Relaxed structures: Pnma SrHfO3(001) on Fd-3m CoAl2O4(110)

1 cell of SrHfO3(001) on 1 of CoAl2O4(110), with [100] along [1-10]; the film is strained by −1.0% and −1.3% in the plane and +0.9% along its normal. The learned potential PET-MAD placed the film on the substrate, for up to three pairs of terminations. DFT then relaxed up to 6 Å on each side of the interface, with the rest of the substrate held and the rest of the film rigid, and the same atoms of each slab alone.

The interface (28 Al, 14 Co, 14 Hf, 98 O and 14 Sr atoms), relaxed in r2SCAN+rVV10:
168
Lattice="5.7049 0 0 0 8.0679 0 0 0 53.76" pbc="T T F"
O 2.859 3.457 6.787
Al 2.854 5.051 7.313
O 2.854 6.868 7.266
Co 2.853 2.072 8.09
O 1.371 0.87 8.537
O 4.334 0.868 8.539
O 1.527 5.236 8.541
O 4.176 5.238 8.544
Al 1.568 7.185 8.609
Al 4.139 7.184 8.612
Co 5.703 4.154 8.674
O 0.001 7.143 9.598
Al 0 1.057 9.738
O 2.852 6.906 9.889
O 0 2.91 10.044
O 2.853 3.168 10.043
Al 2.852 5.024 10.006
O 1.244 1.122 11.323
O 4.46 1.121 11.322
Al 1.44 2.994 11.316
Al 4.265 2.995 11.316
Co 0 6.098 11.311
Co 2.852 0.091 11.39
O 1.56 4.929 11.35
O 4.144 4.93 11.351
O 0 2.91 12.585
O 2.852 3.141 12.585
Al 0 1.008 12.748
Al 2.852 5.042 12.748
O 2.852 6.944 12.912
O 0 7.175 12.912
O 1.263 0.893 14.174
O 4.442 0.893 14.174
Co 2.852 2.017 14.174
Co 0 4.034 14.174
O 1.59 5.158 14.174
O 4.115 5.158 14.174
Al 1.426 7.059 14.174
Al 4.279 7.059 14.174
O 2.852 6.944 15.437
O 0 7.175 15.437
Al 0 1.008 15.601
Al 2.852 5.042 15.601
O 0 2.91 15.764
O 2.852 3.141 15.764
Co 2.852 0 17.027
O 1.263 1.124 17.027
O 4.442 1.124 17.027
Al 1.426 3.025 17.027
Al 4.279 3.025 17.027
O 1.59 4.927 17.027
O 4.115 4.927 17.027
Co 0 6.051 17.027
O 0 2.91 18.29
O 2.852 3.141 18.29
Al 0 1.008 18.453
Al 2.852 5.042 18.453
O 2.852 6.944 18.616
O 0 7.175 18.616
O 1.263 0.893 19.879
O 4.442 0.893 19.879
Co 2.852 2.017 19.879
Co 0 4.034 19.879
O 1.59 5.158 19.879
O 4.115 5.158 19.879
Al 1.426 7.059 19.879
Al 4.279 7.059 19.879
O 2.852 6.944 21.142
O 0 7.175 21.142
Al 0 1.008 21.305
Al 2.852 5.042 21.305
O 0 2.91 21.469
O 2.852 3.141 21.469
Co 2.849 0.023 22.728
O 1.254 1.127 22.732
O 4.453 1.121 22.742
Al 1.42 3.017 22.728
Al 4.282 3.015 22.733
O 1.576 4.926 22.701
O 4.123 4.933 22.716
Co 0.003 6.067 22.739
O 5.701 2.922 24.026
O 2.853 3.168 23.977
Al 2.839 5.053 24.076
Al 0.013 1.022 24.236
O 2.835 6.905 24.289
O 0.004 7.129 24.388
O 1.318 0.848 25.514
O 4.386 0.82 25.528
Co 2.821 1.965 25.509
O 1.581 5.15 25.513
Al 4.244 7.076 25.482
O 4.178 5.176 25.581
Al 1.407 7.103 25.624
Co 0.019 3.929 25.696
Al 2.816 4.914 26.747
O 2.989 6.965 26.849
O 3.144 3.164 27.038
O 0.344 6.957 27.215
O 0.308 3.357 27.516
Sr 4.863 1.187 27.904
O 2.407 5.103 28.521
Hf 1.926 7.192 28.649
Hf 1.923 2.999 28.701
O 1.506 1.058 28.812
Sr 4.994 5.153 28.824
O 3.618 7.48 29.79
O 3.603 2.694 29.888
O 0.753 6.801 30.248
O 0.789 3.394 30.347
O 4.47 5.118 31.264
Sr 2.019 1.099 31.501
Hf 4.805 3.094 31.495
Hf 4.799 7.139 31.484
Sr 1.933 5.114 31.677
O 5.072 1.073 31.826
O 3.223 3.223 32.831
O 3.212 7.027 32.802
O 0.344 3.414 33.141
O 0.345 6.823 33.14
O 1.864 1.085 34.004
Hf 1.935 3.101 34.43
Sr 4.664 5.119 34.404
Hf 1.936 7.136 34.431
Sr 4.911 1.085 34.457
O 2.006 5.118 34.856
O 3.526 2.789 35.721
O 3.526 7.448 35.721
O 0.674 2.789 36.047
O 0.673 7.448 36.046
O 4.859 5.118 36.911
Sr 2.059 1.085 37.31
Hf 4.787 3.101 37.337
Hf 4.788 7.136 37.337
Sr 1.811 5.119 37.363
O 4.715 1.085 37.763
O 3.197 3.416 38.626
O 3.197 6.822 38.628
O 0.344 3.414 38.953
O 0.345 6.823 38.952
O 1.864 1.085 39.816
Hf 1.935 3.101 40.242
Sr 4.664 5.119 40.216
Hf 1.936 7.136 40.243
Sr 4.911 1.085 40.269
O 2.006 5.118 40.668
O 3.526 2.789 41.533
O 3.526 7.448 41.533
O 0.674 2.789 41.859
O 0.673 7.448 41.858
O 4.871 5.12 42.759
Sr 2.06 1.085 43.138
Sr 1.783 5.12 43.128
Hf 4.816 3.094 43.175
Hf 4.817 7.144 43.176
O 4.637 1.086 43.584
O 3.065 3.357 44.295
O 3.066 6.879 44.297
O 0.32 3.297 44.807
O 0.322 6.943 44.806
O 1.757 1.088 46.049
Hf 2.165 3.154 46.02
Hf 2.166 7.087 46.021
Sr 4.931 1.089 46.097
Sr 4.914 5.123 46.244
O 1.718 5.121 46.497
O 3.835 3.056 46.98
O 3.836 7.187 46.979

The strained slab of Pnma SrHfO3(001) alone (14 Hf, 42 O and 14 Sr atoms), relaxed in r2SCAN+rVV10:
70
Lattice="5.7049 0 0 0 8.0679 0 0 0 33.6" pbc="T T F"
O 0.052 3.147 7.157
O 0.052 7.086 7.157
O 2.164 1.082 7.641
Sr 4.666 1.082 7.879
Sr 4.648 5.116 8.038
Hf 1.715 3.047 8.122
O 2.103 5.116 8.107
Hf 1.716 7.185 8.122
O 3.549 2.909 9.331
O 3.549 7.324 9.331
O 0.807 2.83 9.837
O 0.807 7.401 9.837
O 4.953 5.116 10.543
Sr 2.103 1.082 11.011
Hf 4.768 3.107 10.966
Sr 1.819 5.116 11.002
Hf 4.768 7.124 10.966
O 4.704 1.082 11.377
O 3.207 3.417 12.275
O 3.208 6.814 12.276
O 0.343 3.411 12.606
O 0.344 6.82 12.605
O 1.863 1.081 13.469
Sr 4.91 1.081 13.921
Hf 1.934 3.098 13.895
Sr 4.663 5.116 13.869
Hf 1.935 7.133 13.896
O 2.005 5.115 14.321
O 3.525 2.786 15.185
O 3.525 7.445 15.185
O 0.673 2.786 15.511
O 0.672 7.445 15.511
O 4.858 5.115 16.375
Sr 2.058 1.081 16.775
Hf 4.786 3.098 16.801
Sr 1.81 5.115 16.827
Hf 4.787 7.133 16.801
O 4.715 1.081 17.227
O 3.196 3.412 18.091
O 3.196 6.819 18.092
O 0.343 3.411 18.418
O 0.344 6.82 18.417
O 1.863 1.081 19.281
Sr 4.91 1.081 19.733
Hf 1.934 3.098 19.707
Sr 4.663 5.116 19.681
Hf 1.935 7.133 19.707
O 2.005 5.115 20.133
O 3.525 2.786 20.997
O 3.525 7.445 20.997
O 0.673 2.786 21.323
O 0.672 7.445 21.323
O 4.87 5.116 22.223
Sr 2.059 1.082 22.602
Hf 4.816 3.091 22.64
Sr 1.782 5.116 22.593
Hf 4.816 7.141 22.64
O 4.636 1.083 23.048
O 3.064 3.353 23.76
O 3.065 6.876 23.762
O 0.319 3.294 24.272
O 0.321 6.94 24.27
O 1.756 1.084 25.513
Hf 2.164 3.151 25.485
Hf 2.165 7.084 25.485
Sr 4.93 1.086 25.561
Sr 4.913 5.12 25.708
O 1.717 5.118 25.962
O 3.834 3.052 26.444
O 3.835 7.184 26.443

The interface (28 Al, 14 Co, 14 Hf, 98 O and 14 Sr atoms), relaxed in r2SCAN+rVV10:
168
Lattice="5.7049 0 0 0 8.0679 0 0 0 53.76" pbc="T T F"
O 2.859 3.457 6.721
Al 2.854 5.051 7.247
O 2.854 6.868 7.201
Co 2.853 2.072 8.025
O 1.371 0.87 8.472
O 4.334 0.868 8.474
O 1.527 5.236 8.476
O 4.176 5.238 8.479
Al 1.568 7.185 8.543
Al 4.139 7.184 8.546
Co 5.703 4.154 8.609
O 0.001 7.143 9.533
Al 0 1.057 9.672
O 2.852 6.906 9.823
Al 2.852 5.024 9.941
O 0 2.91 9.978
O 2.853 3.168 9.977
Co 0 6.098 11.246
Co 2.852 0.091 11.325
O 1.244 1.122 11.258
O 4.46 1.121 11.257
Al 1.44 2.994 11.25
Al 4.265 2.995 11.25
O 1.56 4.929 11.285
O 4.144 4.93 11.285
O 0 2.91 12.519
O 2.852 3.141 12.519
Al 0 1.008 12.683
Al 2.852 5.042 12.683
O 2.852 6.944 12.846
O 0 7.175 12.846
O 1.263 0.893 14.109
O 4.442 0.893 14.109
Co 2.852 2.017 14.109
Co 0 4.034 14.109
O 1.59 5.158 14.109
O 4.115 5.158 14.109
Al 1.426 7.059 14.109
Al 4.279 7.059 14.109
O 2.852 6.944 15.372
O 0 7.175 15.372
Al 0 1.008 15.535
Al 2.852 5.042 15.535
O 0 2.91 15.699
O 2.852 3.141 15.699
Co 2.852 0 16.961
O 1.263 1.124 16.961
O 4.442 1.124 16.961
Al 1.426 3.025 16.961
Al 4.279 3.025 16.961
O 1.59 4.927 16.961
O 4.115 4.927 16.961
Co 0 6.051 16.961
O 0 2.91 18.224
O 2.852 3.141 18.224
Al 0 1.008 18.388
Al 2.852 5.042 18.388
O 2.852 6.944 18.551
O 0 7.175 18.551
O 1.263 0.893 19.814
O 4.442 0.893 19.814
Co 2.852 2.017 19.814
Co 0 4.034 19.814
O 1.59 5.158 19.814
O 4.115 5.158 19.814
Al 1.426 7.059 19.814
Al 4.279 7.059 19.814
O 2.852 6.944 21.076
O 0 7.175 21.076
Al 0 1.008 21.24
Al 2.852 5.042 21.24
O 0 2.91 21.404
O 2.852 3.141 21.404
O 1.575 4.926 22.635
O 4.123 4.932 22.65
Co 2.849 0.023 22.662
O 1.253 1.127 22.666
O 4.453 1.121 22.676
Al 1.42 3.017 22.662
Al 4.283 3.015 22.668
Co 0.003 6.067 22.673
O 2.852 3.168 23.911
O 5.701 2.922 23.961
Al 2.839 5.053 24.01
Al 0.013 1.022 24.171
O 2.833 6.905 24.223
O 0.004 7.129 24.323
O 1.319 0.848 25.448
Co 2.821 1.966 25.444
O 1.582 5.149 25.448
Al 4.242 7.076 25.414
O 4.385 0.82 25.462
O 4.179 5.176 25.514
Co 0.019 3.929 25.631
Al 1.407 7.103 25.56
Al 2.818 4.914 26.682
O 2.991 6.965 26.783
O 3.147 3.164 26.973
O 0.347 6.957 27.152
O 0.311 3.356 27.45
Sr 4.867 1.186 27.838
O 2.41 5.103 28.455
Hf 1.926 2.998 28.636
Hf 1.93 7.192 28.584
O 1.509 1.058 28.748
Sr 4.998 5.153 28.758
O 3.624 7.48 29.723
O 3.606 2.694 29.823
O 0.758 6.801 30.185
O 0.791 3.395 30.281
O 4.473 5.119 31.198
Sr 2.022 1.098 31.436
Hf 4.808 3.094 31.43
Hf 4.803 7.139 31.418
Sr 1.936 5.113 31.612
O 5.076 1.073 31.76
O 3.215 7.028 32.736
O 3.227 3.223 32.766
O 0.347 3.414 33.076
O 0.348 6.823 33.075
O 1.867 1.084 33.939
Sr 4.667 5.119 34.339
Sr 4.915 1.085 34.392
Hf 1.938 3.101 34.365
Hf 1.939 7.136 34.366
O 2.01 5.118 34.791
O 3.529 2.789 35.655
O 3.529 7.448 35.656
O 0.677 2.789 35.982
O 0.677 7.448 35.981
O 4.863 5.118 36.845
Sr 2.062 1.085 37.245
Hf 4.791 3.101 37.271
Sr 1.815 5.119 37.297
Hf 4.791 7.136 37.271
O 4.719 1.085 37.697
O 3.2 3.415 38.561
O 3.2 6.822 38.562
O 0.347 3.414 38.888
O 0.348 6.823 38.887
O 1.867 1.084 39.751
Sr 4.915 1.085 40.203
Hf 1.938 3.101 40.177
Sr 4.667 5.119 40.151
Hf 1.939 7.136 40.178
O 2.01 5.118 40.603
O 3.529 2.789 41.467
O 3.529 7.448 41.468
O 0.677 2.789 41.794
O 0.677 7.448 41.793
O 4.778 5.125 42.671
Sr 2.028 1.092 43.109
Hf 4.768 3.101 43.092
Sr 1.892 5.087 43.075
Hf 4.832 7.137 43.104
O 4.75 1.087 43.495
O 3.069 6.935 44.223
O 0.596 3.462 44.416
O 3.388 3.305 44.618
O 0.293 6.885 44.793
O 1.88 1.089 45.87
Hf 2.156 7.092 45.947
Sr 4.791 1.076 46.006
Hf 1.644 3.155 46.017
Sr 4.728 5.092 46.128
O 1.998 5.11 46.413
O 3.809 7.214 46.949
O 0.003 3.04 47.045

The strained slab of Pnma SrHfO3(001) alone (14 Hf, 42 O and 14 Sr atoms), relaxed in r2SCAN+rVV10:
70
Lattice="5.7049 0 0 0 8.0679 0 0 0 33.6" pbc="T T F"
O 3.853 3.165 7.046
O 0.085 7.057 7.093
O 1.883 1.095 7.663
Sr 4.851 1.107 7.928
Hf 2.213 3.053 8.061
Sr 4.79 5.135 8.062
Hf 1.725 7.176 8.103
O 1.98 5.116 8.199
O 3.583 7.383 9.255
O 0.45 2.896 9.419
O 3.226 2.785 9.691
O 0.797 7.337 9.816
O 4.829 5.118 10.566
Sr 1.976 1.087 10.986
Hf 4.801 3.103 10.974
Sr 1.85 5.1 10.955
Hf 4.753 7.132 10.954
O 4.805 1.081 11.371
O 3.18 6.855 12.229
O 3.243 3.44 12.332
O 0.345 3.412 12.586
O 0.346 6.821 12.585
O 1.866 1.082 13.448
Sr 4.665 5.116 13.849
Sr 4.913 1.082 13.901
Hf 1.936 3.098 13.874
Hf 1.937 7.133 13.875
O 2.007 5.116 14.3
O 3.527 2.787 15.165
O 3.527 7.446 15.165
O 0.675 2.787 15.491
O 0.675 7.446 15.491
O 4.861 5.116 16.355
Sr 2.06 1.082 16.755
Hf 4.789 3.099 16.781
Sr 1.813 5.116 16.807
Hf 4.789 7.133 16.781
O 4.717 1.082 17.207
O 3.198 3.413 18.07
O 3.198 6.819 18.072
O 0.345 3.412 18.397
O 0.346 6.821 18.397
O 1.866 1.082 19.26
Sr 4.913 1.082 19.713
Hf 1.936 3.098 19.686
Sr 4.665 5.116 19.661
Hf 1.937 7.133 19.687
O 2.007 5.116 20.112
O 3.527 2.787 20.977
O 3.527 7.446 20.977
O 0.675 2.787 21.303
O 0.675 7.446 21.302
O 4.776 5.122 22.181
Sr 2.026 1.089 22.618
Hf 4.766 3.098 22.602
Sr 1.89 5.084 22.585
Hf 4.83 7.134 22.614
O 4.748 1.085 23.005
O 3.067 6.932 23.732
O 0.594 3.459 23.926
O 3.386 3.303 24.128
O 0.291 6.883 24.303
O 1.878 1.087 25.38
Sr 4.789 1.073 25.515
Hf 1.642 3.152 25.526
Hf 2.154 7.09 25.457
Sr 4.726 5.09 25.638
O 1.996 5.108 25.923
O 3.807 7.212 26.458
O 0.001 3.038 26.555
